Relaxed point defects in MgBeSi2N4 (I-4)

Each is one defect in a periodic cell, named by the atoms that it adds and removes. Nearby atoms may have rearranged, and its site needn't be the most stable one. Unless it was free, the lattice is the bulk crystal's, which may come from another functional.

One Si vacancy (Be12Mg12N48Si23), relaxed in r2SCAN:
95
Lattice="-6.4486 -6.4486 -4.0906 6.4486 -6.4486 -4.0906 17.1962 -17.1962 0" pbc="T T T"
Mg 4.563 -17.445 -8.063
N 14.099 -26.898 -7.142
N 9.771 -22.61 -7.119
N 7.019 -19.9 -6.74
N 5.845 -18.733 -6.724
Be -0.116 -10.798 -6.271
Si 15.073 -25.812 -6.153
Si 10.724 -21.482 -6.16
Be 4.326 -15.14 -6.156
Si 2.064 -13.034 -6.221
Si 19.312 -25.799 -6.123
Be 12.907 -23.659 -6.132
Be 17.168 -23.649 -6.095
Si 15.079 -21.484 -6.101
Be 8.56 -19.192 -6.055
Be 8.667 -15.028 -6.105
Si 6.453 -12.947 -6.105
Be 4.257 -10.764 -6.09
Si 6.574 -17.246 -6.035
N 0.57 -12.312 -5.558
N 9.552 -20.494 -5.278
N 13.93 -24.895 -5.21
N 18.177 -24.871 -5.154
N 11.874 -22.414 -5.19
N 13.897 -20.566 -5.158
N 11.905 -18.09 -5.206
N 5.322 -16.319 -5.194
N 7.64 -13.843 -5.163
N 5.271 -12.013 -5.183
N -1 -9.589 -5.182
N 3.237 -9.558 -5.155
N 16.167 -22.459 -5.116
N 7.746 -18.025 -5.052
N 9.688 -16.162 -5.144
N 3.193 -13.825 -5.134
Si 8.534 -21.396 -4.203
Mg 6.436 -19.293 -4.17
Mg 10.974 -14.778 -4.23
Mg 1.943 -10.959 -4.245
Mg 19.357 -23.626 -4.111
Si 12.872 -21.504 -4.088
Mg 10.753 -19.33 -4.128
Si 17.177 -17.191 -4.078
Si 12.885 -17.147 -4.098
Mg 6.46 -15.056 -4.068
Si 4.247 -12.896 -4.088
Si 8.652 -12.904 -4.08
Mg 6.454 -10.776 -4.109
Si -0.006 -8.647 -4.083
Si 4.284 -8.611 -4.105
Si 17.127 -21.554 -3.983
Mg 15.031 -19.34 -4.042
Si 8.718 -17.102 -4.01
Mg -2.181 -6.489 -4.033
Mg 6.454 -6.473 -4.046
Mg 14.822 -14.859 -3.932
N 5.159 -5.188 -3.181
N 7.749 -7.753 -3.14
N 11.94 -20.51 -2.993
N 9.597 -18.174 -2.955
N 13.776 -18.171 -2.985
N 18.108 -18.186 -2.986
N 7.706 -16.172 -2.954
N 11.958 -16.094 -3.042
N 5.21 -13.882 -3.011
N 9.589 -13.899 -2.983
N 7.7 -11.905 -2.998
N 3.33 -11.845 -3.025
N 0.929 -9.68 -3.03
N 9.631 -9.695 -3.04
N 5.247 -9.575 -3.018
N -0.927 -7.66 -2.964
N 3.415 -7.575 -2.988
N 0.924 -5.343 -2.955
N 16.213 -20.534 -2.919
N -3.452 -5.328 -2.949
Be 6.562 -8.569 -2.178
Si 4.368 -6.335 -2.169
Be 15.02 -17.17 -2.081
Si 4.294 -10.702 -2.063
Be 2.157 -4.288 -2.068
Si 17.197 -19.36 -2.035
Si 12.744 -14.946 -1.973
Be 6.458 -12.88 -2.05
Si 8.631 -10.746 -2.037
Be 10.775 -12.989 -1.906
N 5.854 -7.048 -1.466
N 13.993 -15.891 -1.188
N 16.025 -18.424 -1.103
N 9.759 -11.694 -1.074
N 7.477 -9.782 -1.084
N 3.246 -5.543 -1.073
N 1.185 -3.137 -1.145
N 11.619 -14.161 -0.937
Si 2.246 -2.27 -0.078
